Relaxed structures: amorphous Ge34Sb9Te36S21

A learned potential made each cell by melting and quenching, and DFT then relaxed it at 0 K.

A cell of the glass, with its volume free (Ge34S21Sb8Te36), relaxed in r2SCAN+rVV10:
99
Lattice="14.4212 0 0 0 14.4212 0 0 0 14.4212" pbc="T T T"
S 0.373 8.708 0.126
S 7.988 1.901 0.364
Te 9.569 5.221 0.422
Te 13.603 4.037 0.753
Te 9.041 12.603 0.839
S 13.626 13.545 0.831
S 3.868 8.018 0.938
Sb 5.648 1.036 0.986
Ge 0.537 1.061 0.996
Ge 1.257 5.415 1.385
Ge 5.189 6.191 1.449
Ge 6.469 12.909 1.366
Ge 9.244 0.654 1.741
S 11.209 1.693 1.723
Te 2.894 14.059 1.716
Te 3.378 3.976 1.782
S 12.023 8.639 1.852
Te 8.561 9.071 1.888
Ge 14.227 8.757 2.314
Ge 10.129 3.602 2.48
Ge 10.669 9.874 3.216
Te 12.288 4.948 3.309
Sb 6.22 9.846 3.329
S 0.156 1.139 3.376
Ge 6.425 1.875 3.41
S 6.087 12.305 3.466
Te 11.066 12.423 3.465
Te 6.949 4.436 3.616
Te 0.974 6.761 3.584
Te 0.524 10.924 3.596
S 8.342 0.708 3.833
Ge 13.295 2.7 4.297
Ge 4.502 5.171 4.709
S 4.916 1.375 4.973
Ge 9.43 3.168 5.127
S 3.318 8.931 5.067
S 11.652 1.717 5.472
Ge 7.803 7.637 5.627
S 7.136 9.856 5.561
Te 11.193 9.16 5.658
Ge 1.28 9.633 5.756
S 0.159 3.69 5.872
Te 10.913 5.334 6.006
Sb 12.245 11.783 5.986
Te 2.826 13.196 6.056
Ge 1.357 1.565 6.211
Ge 4.987 3.247 6.278
S 5.597 6.595 6.284
Sb 14.111 7.545 6.576
Ge 3.894 7.919 6.972
Te 9.97 12.931 7.19
Ge 12.567 3.021 7.411
Ge 2.132 11.192 7.498
Te 6.558 13.944 7.483
Te 7.331 3.26 7.582
Te 2.019 6.221 7.601
S 14.068 0.788 7.67
Te 3.281 2.476 8.173
Ge 4.023 14.315 8.168
Te 8.011 7.953 8.328
Te 4.522 10.161 8.342
Te 12.653 9.013 8.739
Ge 7.186 5.5 8.944
Te 10.27 1.824 9.146
Sb 10.815 6.729 9.22
Ge 1.078 0.052 9.361
Te 0.53 11.802 9.41
S 5.029 5.438 9.646
Sb 10.718 11.962 9.703
Te 13.439 5.439 9.907
Ge 6.462 13.78 10.067
Ge 4.061 12.917 10.355
S 8.611 5.201 10.624
Ge 11.26 -0.001 10.732
Te 1.819 8.586 10.672
Ge 4.051 10.104 11.114
Te 8.223 12.025 11.063
Te 6.696 1.726 11.224
Ge 9.305 3.025 11.452
Te 13.846 0.433 11.559
Ge 13.127 8.748 11.584
Ge 4.992 6.462 11.65
Te 10.395 8.059 11.748
Te 6.312 8.599 11.744
Te 12.086 3.962 11.806
Te 1.807 4.15 11.757
S 3.338 0.008 12.01
Ge 2.585 6.603 12.094
S 10.404 0.52 12.728
Te 12.161 11.073 12.713
Ge 8.143 14.321 12.926
S 1.569 11.593 13.188
Ge 14.052 12.74 13.239
Sb 3.816 2.926 13.365
Te 5.981 4.795 13.436
Sb 11.922 6.152 13.609
Ge 3.178 13.024 13.77
Te 5.291 11.473 13.94
Ge 2.051 7.234 14.392

A cell of the glass, with its volume free (Ge34S21Sb10Te36), relaxed in r2SCAN+rVV10:
101
Lattice="14.3316 0 0 0 14.3316 0 0 0 14.3316" pbc="T T T"
Te 8.478 11.934 0.031
Ge 6.718 2.186 0.113
Ge 9.983 9.593 0.168
Te 13.026 8.321 0.423
Te 1.293 14.115 0.369
Te 10.635 4.87 0.697
Ge 5.964 9.257 0.707
Ge 1.408 7.703 0.957
Sb 10.892 13.764 1.141
Sb 2.579 2.795 1.255
S 8.522 1.246 1.492
Te 12.509 1.861 1.496
Te 13.131 11.875 1.751
S 7.144 4.462 1.923
Te 8.154 8.056 1.859
Te 6.637 11.945 2.192
Te 3.443 5.274 2.254
Te 4.801 1.194 2.488
Te 4.225 8.784 2.73
Ge 9.049 3.424 2.778
Ge 0.009 14.322 2.77
Ge 7.399 0.157 3.321
S 1.317 2.4 3.312
Te 13.445 5.819 3.412
Te 2.412 12.486 3.419
Ge 8.427 10.141 3.543
Ge 5.466 3.698 3.657
S 0.718 9.268 3.943
Te 10.191 13.344 3.893
Ge 11.984 11.378 4.056
Ge 5.992 7.277 4.206
Ge 1.797 4.477 4.5
Te 11.046 9.03 4.646
Ge 5.121 10.687 4.634
Te 11.472 2.236 4.669
Ge 3.351 0.407 4.791
S 9.706 5.592 4.772
S 7.595 2.638 4.87
Ge 13.501 7.959 4.937
Ge 11.803 4.743 5.198
S 6.994 9.299 5.208
Ge 0.998 11.151 5.175
S 13.361 12.072 5.713
S 3.888 3.365 5.861
Te 3.692 7.063 5.873
Te 5.504 13.405 5.886
Ge 13.657 1.165 6.02
Ge 8.393 4.313 6.131
S 0.286 3.323 6.445
S 6.919 5.808 6.828
Ge 4.086 9.544 6.782
Ge 8.719 12.168 6.86
S 9.205 0.142 7.12
Te 0.083 7.216 7.254
Ge 4.724 5.056 7.526
Te 1.992 0.374 7.567
Te 1.876 10.677 7.586
Ge 2.303 3.073 7.688
Sb 12.631 5.112 7.757
S 9.491 3.418 7.867
Te 10.623 7.079 8.341
Te 10.862 11.238 8.312
Te 12.481 1.406 8.5
Sb 4.432 13.536 8.548
Te 7.639 8.807 8.813
S 7.174 12.344 8.755
Te 5.958 1.679 8.922
Ge 8.139 0.033 9.047
Ge 5.066 8.986 9.057
Ge 11.65 13.437 9.456
Sb 9.049 5.146 9.635
S 4.12 7.046 9.715
Ge 0.731 0.755 10.037
S 0.846 5.316 10.052
Te 13.907 12.64 10.487
Te 0.156 9.084 10.705
S 10.945 4.329 11.039
Sb 11.193 8.981 10.99
Sb 7.785 10.661 10.959
Ge 1.484 3.302 11.064
Ge 5.793 6.024 11.077
Te 4.887 10.642 11.111
Te 9.716 14.27 11.119
Ge 4.939 1.508 11.433
Te 2.953 14.191 11.468
Ge 0.099 6.632 11.711
Te 4.09 3.938 12.135
Ge 3.148 8.373 12.303
Te 8.699 8.265 12.416
S 11.322 10.916 12.573
Sb 11.943 6.571 12.699
S 7.898 3.529 12.768
Te 6.542 14.317 12.796
Ge 10.217 2.978 12.905
S 0.297 3.463 13.082
Sb 13.923 10.584 13.127
Sb 13.631 1.228 13.228
S 1.725 6.436 13.259
Te 5.142 6.961 13.596
Ge 8.048 5.5 14.268
Te 2.388 10.1 14.313

A cell of the glass, with its volume free (Ge34S21Sb8Te36), relaxed in r2SCAN+rVV10:
99
Lattice="14.4395 0 0 0 14.4395 0 0 0 14.4395" pbc="T T T"
Te 7.107 4.115 0.032
Ge 11.826 7.05 0.047
Ge 2.532 10.844 0.161
S 9.75 6.43 0.29
Te 0.591 0.296 0.426
Ge 1.201 6.733 0.376
Ge 3.135 8.479 0.668
Te 11.607 12.487 0.675
Ge 4.734 4.196 1.015
Te 7.238 0.173 1.114
S 6.666 10.721 1.116
Ge 5.473 12.63 1.054
Sb 12.402 0.91 1.376
Ge 9.569 4.59 1.815
Te 13.54 8.036 1.838
Te 4.196 1.954 2.151
Te 12.797 3.938 2.191
Te 1.538 2.868 2.421
Ge 2.016 5.528 2.504
Te 9.778 9.632 2.485
Ge 2.596 11.487 2.539
S 4.306 5.711 2.604
S 4.171 13.055 2.859
Ge 6.812 9.561 3.144
Te 3.661 9.142 3.221
Ge 9.295 12.28 3.268
S 8.633 6.059 3.423
Te 0.325 11.807 3.707
Te 9.607 1.655 4.04
Ge 12.902 6.276 4.004
Ge 0.638 9.057 4.219
Ge 11.919 2.789 4.359
Sb 7.176 4.383 4.381
Te 6.9 11.878 4.629
Te 13.206 0.595 4.868
Te 1.055 6.002 4.91
Ge 10.585 9.494 4.929
S 2.621 0.071 5.225
Te 6.255 1.084 5.43
Sb 1.149 1.948 5.614
Te 12.752 8.431 5.842
Te 10.56 11.99 5.785
Ge 9.037 3.41 6.036
S 8.897 8.663 6.104
Te 11.455 4.525 6.219
Sb 4.382 3.051 6.36
Te 5.646 5.545 6.476
Ge 1.401 9.772 6.544
Te 3.852 10.849 6.523
Ge 8.239 10.777 6.723
Ge 8.866 0.403 7.251
Te 14.314 11.815 7.266
Ge 2.521 13.263 7.262
Ge 5.372 13.995 7.512
S 8.68 2.578 8.076
Te 0.577 0.862 8.385
S 6.59 8.268 8.408
S 1.108 8.513 8.441
S 7.408 13.529 8.618
S 9.45 6.231 8.678
Ge 12.576 2.267 8.831
Te 11.218 14.257 8.779
Te 5.037 1.955 8.932
Te 2.137 4.584 8.887
Ge 3.321 7.766 9.054
Ge 7.752 10.146 9.239
Ge 3.911 10.269 9.183
S 12.972 5.973 9.252
Te 11.216 10.427 9.712
Ge 7.675 6.988 9.852
Sb 0.131 10.78 9.979
S 5.793 11.026 10.089
Sb 2.467 2.101 10.168
Ge 11.003 6.178 10.301
Te 2.55 12.26 10.314
Te 5.972 5.188 10.656
Sb 0.269 5.358 10.929
Ge 6.41 13.611 10.882
Ge 10.98 12.83 11.062
S 10.191 4.327 11.322
S 2.664 7.671 11.323
Ge 10.599 8.406 11.31
Te 13.667 13.299 11.332
Te 13.746 2.58 11.391
Te 8.04 1.46 11.569
S 8.366 8.184 11.656
Ge 4.35 6.499 12.257
Te 7.855 11.828 12.288
Ge 11.778 3.682 12.725
S 11.796 8.866 13.122
Te 4.004 12.581 13.323
Sb 9.325 13.955 13.299
Te 3.062 4.466 13.36
Ge 6.12 1.723 13.512
S 13.06 5.368 13.487
S 0.457 10.617 13.79
Te 5.465 8.106 13.942
Ge 13.881 12.619 13.855
S 10.926 2.084 13.995

A cell of the glass, with its volume free (Ge34S21Sb10Te36), relaxed in r2SCAN+rVV10:
101
Lattice="14.4284 0 0 0 14.4284 0 0 0 14.4284" pbc="T T T"
Te 8.296 14.211 0.063
S 12.589 0.987 0.222
S 14.318 7.556 0.397
S 9.659 10.555 0.399
S 3.256 6.82 0.509
Sb 8.233 5.28 0.713
Te 6.777 7.982 0.882
S 9.861 3.004 0.95
S 0.83 12.108 0.952
Ge 2.734 13.733 1.288
Ge 11.937 4.06 1.618
Te 10.831 6.692 1.595
S 12.62 9.819 2.113
S 5.393 0.835 2.384
Ge 2.592 7.056 2.643
Ge 13.534 11.79 2.587
Ge 3.035 3.384 2.73
S 7.019 11.897 2.732
Te 1.261 1.24 2.817
Te 11.351 13.191 2.902
Ge 13.849 8.082 3.009
Ge 9.347 2.765 3.149
S 1.614 8.987 3.07
Sb 5.788 9.717 3.132
S 3.383 12.31 3.072
Ge 5.375 13.251 3.309
Te 7.461 4.558 3.396
Te 1.046 5.163 3.604
S 4.557 6.913 3.691
S 11.344 3.538 3.934
Te 8.875 0.437 4.11
Ge 6.211 1.678 4.507
Te 7.983 8.615 4.534
S 0.365 11.625 4.457
Sb 12.665 0.696 4.72
Sb 10.61 5.98 5.114
Ge 2.366 1.043 5.241
Te 3.886 3.163 5.458
S 5.567 13.845 5.514
Ge 3.594 7.651 5.707
Ge 1.066 6.929 5.932
Ge 12.707 9.049 5.933
Ge 13.487 12.816 5.862
Te 4.611 10.178 6.022
Ge 3.297 13.258 6.073
Te 0.325 2.2 6.461
Te 11.361 11.396 6.527
S 10.605 8.148 6.629
Te 8.674 4.816 6.722
Te 12.826 5.258 6.73
Ge 6.649 8.683 6.778
Te 11.387 1.54 7.336
Te 5.187 6.662 7.55
S 1.801 5.983 7.889
Sb 9.338 14.029 7.888
Te 7.311 1.62 8.076
Ge 2.146 3.724 8.126
Te 0.497 12.368 8.055
Ge 11.617 6.915 8.429
Te 3.233 0.215 8.488
Te 13.729 8.638 8.568
S 6.558 12.326 8.561
Ge 13.804 1.016 8.829
Te 8.089 9.273 8.885
Ge 9.332 5.748 9.147
Ge 5.673 14.304 9.159
Sb 12.689 11.195 9.293
Te 3.823 9.625 9.673
Sb 6.837 4.462 10.026
Te 10.547 3.477 10.066
Te 0.191 3.31 10.192
Ge 6.283 10.718 10.179
Te 4.216 3.324 10.304
Ge 12.632 5.186 10.64
Ge 9.763 13.959 10.635
Sb 2.934 11.996 11.2
S 11.928 14.423 11.232
Te 1.647 6.758 11.416
S 9.549 11.842 11.456
Te 5.61 0.019 11.735
Te 6.127 6.686 11.765
Te 0.387 10.675 11.759
Te 9.261 7.788 12.049
Ge 8.142 0.782 12.084
Ge 3.82 8.354 12.126
Te 11.828 8.812 12.243
Sb 8.373 3.444 12.268
Te 1.365 0.255 12.412
Ge 6.584 11.666 12.607
Sb 4.214 4.692 12.804
Ge 13.805 2.181 12.936
S 12.427 4.886 12.972
Ge 14.392 12.734 13.341
Ge 12.11 13.649 13.412
Ge 7.954 9.603 13.587
Te 4.103 11.087 13.61
Ge 9.949 12.398 13.638
Ge 1.357 6.099 13.904
Ge 12.336 6.925 13.893
Te 6.082 3.163 14.254
Te 1.437 3.52 14.347

A cell of the glass, with its volume free (Ge34S21Sb8Te36), relaxed in r2SCAN+rVV10:
99
Lattice="14.3795 0 0 0 14.3795 0 0 0 14.3795" pbc="T T T"
Te 3.173 10.066 0.027
Ge 6.786 13.81 0.73
Te 10.721 7.527 0.848
S 8.269 10.734 0.815
Te 2.537 2.693 0.852
Ge 0.653 9.422 1.017
Sb 9.886 12.588 1.298
Sb 6.629 2.164 1.373
S 4.502 6.347 1.393
Te 9.276 3.1 1.504
Te 12.754 1.284 1.691
Ge 3.678 8.382 1.93
Sb 1.262 0.364 1.994
Ge 8.95 9.079 2.207
Te 4.081 13.558 2.598
S 1.604 7.88 2.656
S 14.041 4.817 2.787
Te 1.108 11.466 2.854
Ge 1.722 3.977 3.017
Te 7.976 6.759 2.955
Ge 3.937 5.176 3.235
Sb 12.656 11.341 3.205
Te 8.398 14.355 3.395
Ge 5.471 3.216 3.536
Te 5.085 9.87 3.566
Ge 4.193 1.174 4.196
Ge 6.119 7.698 4.501
Te 9.752 10.236 4.471
Te 1.653 1.908 4.705
Ge 1.554 9.357 4.714
Sb 12.766 5.813 4.755
Te 12.557 13.686 4.765
Te 7.562 3.946 4.942
Te 13.218 9.195 4.925
Sb 7.596 12.17 4.904
S 4.332 6.444 5.049
S 5.13 14.35 5.863
Te 12.129 3.275 5.977
Te 0.823 6.398 6.09
S 7.132 8.214 6.412
Te 1.528 11.916 6.822
Ge 13.408 12.517 6.895
S 8.061 13.128 7.154
Ge 6.51 4.54 7.293
Te 4.036 3.617 7.398
Ge 5.383 1.387 7.57
Te 11.306 7.044 7.6
Ge 10.368 4.533 7.736
Te 11.483 10.962 7.761
S 11.106 0.668 8.039
Te 4.768 10.543 8.038
Ge 13.889 4.012 8.083
Ge 6.322 6.978 8.116
Sb 14.033 7.953 8.224
Ge 10.021 13.075 8.245
Te 7.782 2.371 8.417
Te 3.691 6.756 8.411
Ge 13.222 14.335 8.493
Te 0.756 1.643 8.562
Ge 2.157 10.069 8.725
S 8.206 10.178 9.013
Te 4.174 0.072 9.515
Te 11.821 3.509 9.843
S 0.645 6.285 9.791
Ge 7.633 8.162 9.922
Ge 4.731 11.878 10.204
S 9.279 13.311 10.356
S 6.377 5.253 10.81
Ge 4.133 5.683 10.83
Ge 6.883 3.055 10.878
Ge 8.91 11.147 10.929
Te 13.257 13.185 10.856
Te 9.855 6.92 11.025
Te 2.352 11.521 11.099
Te 13.381 9.358 11.391
Ge 4.801 1.784 11.479
Te 2.869 3.523 11.506
Ge 11.935 5.37 11.733
Ge 13.951 6.763 11.719
Ge 6.003 8.671 11.777
Ge 1.098 0.224 11.891
S 8.841 3.01 11.957
Ge 11.896 0.895 12.089
Te 6.461 11.358 12.2
S 13.93 2.118 12.297
Te 3.543 7.692 12.45
Sb 10.852 9.768 12.678
Te 4.503 0.197 13.445
Ge 8.849 6.693 13.455
Te 1.052 6.004 13.611
S 11.655 4.378 13.698
S 6.997 7.907 13.724
Ge 8.296 4.258 13.785
S 8.83 13.857 13.882
S 6.083 3.859 14.024
S 0.69 13.409 13.972
Ge 12.817 13.946 14.045
S 11.848 11.664 14.091
Ge 13.777 3.458 14.337

A cell of the glass, with its volume free (Ge34S21Sb10Te36), relaxed in r2SCAN+rVV10:
101
Lattice="14.4616 0 0 0 14.4616 0 0 0 14.4616" pbc="T T T"
S 6.563 3.285 0.013
Ge 4.367 3.771 0.108
S 12.439 8.476 0.341
Te 6.802 8.335 0.541
Te 4.526 10.034 0.551
Te 14.39 1.633 0.809
Ge 14.31 11.454 0.942
Ge 6.059 12.05 0.955
Te 4.487 14.116 1.134
Ge 9.13 9.967 1.321
Ge 12.132 0.34 1.399
Ge 10.085 4.075 1.464
Ge 11.022 7.214 1.549
Te 1.717 7.943 1.825
Ge 13.885 9.214 1.892
Te 8.152 0.17 2.067
Ge 6.991 2.512 2.106
S 3.54 3.922 2.171
Te 12.198 5.152 2.625
Te 1.274 12.787 2.666
S 8.419 3.992 2.975
S 9.842 8.442 2.97
Te 7.424 11.218 3.128
Ge 5.069 2.986 3.567
Te 11.489 12.25 3.94
Ge 13.396 0.388 4.119
Te 0.254 2.881 4.305
Te 13.294 9.122 4.366
Ge 9.759 14.221 4.384
Te 11.176 1.923 4.477
Ge 7.26 13.702 4.48
S 4.014 1.379 4.694
S 4.675 9.701 4.7
Sb 4.035 12.067 4.674
Ge 2.521 8.969 5.025
Te 2.832 6.266 5.12
Sb 1.086 11.36 5.089
Ge 7.419 6.532 5.151
Ge 6.171 4.268 5.417
Ge 2.8 3.146 5.77
Te 9.707 5.197 5.809
Te 8.764 9.763 5.911
Te 7.609 2.039 6.08
Ge 10.753 11.457 6.357
S 13.577 14.386 6.545
Ge 11.311 7.212 6.643
Sb 13.664 2.598 6.89
Ge 1.446 14.005 6.855
S 4.806 3.955 7.238
Te 13.766 5.869 7.252
Te 4.711 12.893 7.334
Sb 6.262 10.05 7.403
Ge 5.391 1.475 7.646
Te 9.858 13.576 7.617
Te 6.648 7.144 7.736
Te 12.634 10.259 7.713
Sb 3.721 6.602 7.782
Te 2.054 9.077 7.76
Ge 8.727 3.772 7.978
Te 1.856 1.993 8.085
S 10.701 2.542 8.34
S 1.221 12.795 8.911
S 10.651 6.978 8.954
Ge 3.174 11.39 9.066
Ge 9.198 9.584 9.434
Sb 12.013 14.349 9.436
Ge 12.485 5.764 9.501
S 7.136 10.763 9.599
Ge 12.267 11.677 9.866
Te 6.795 1.483 10.039
Ge 8.701 5.715 10.026
Ge 11.524 3.62 10.127
Ge 4.629 3.074 10.414
Te 2.109 5.158 10.579
Sb 8.638 13.101 10.626
Ge 1.796 14.123 10.874
S 10.299 11.15 10.959
Te 4.609 8.543 11.061
S 13.803 10.686 11.155
Te 13.52 2.381 11.263
S 6.037 4.693 11.326
S 10.506 0.136 11.351
S 9.896 4.263 11.467
Sb 1.229 7.723 11.461
Ge 4.36 6.095 11.616
Te 8.827 8.062 11.648
Te 4.018 12.702 11.567
Te 12.997 6.857 11.813
Ge 0.204 12.467 12.306
Ge 6.757 9.603 12.546
Te 3.238 2.175 12.8
Sb 5.485 0.276 12.992
Te 7.955 12.535 13.465
Sb 13.177 3.772 13.847
S 1.389 11.181 13.791
S 4.071 6.044 13.94
Ge 1.711 6.654 13.975
Te 12.435 12.688 13.982
Te 9.458 6.042 14.311
Te 10.438 1.995 14.393
S 1.05 4.592 14.411
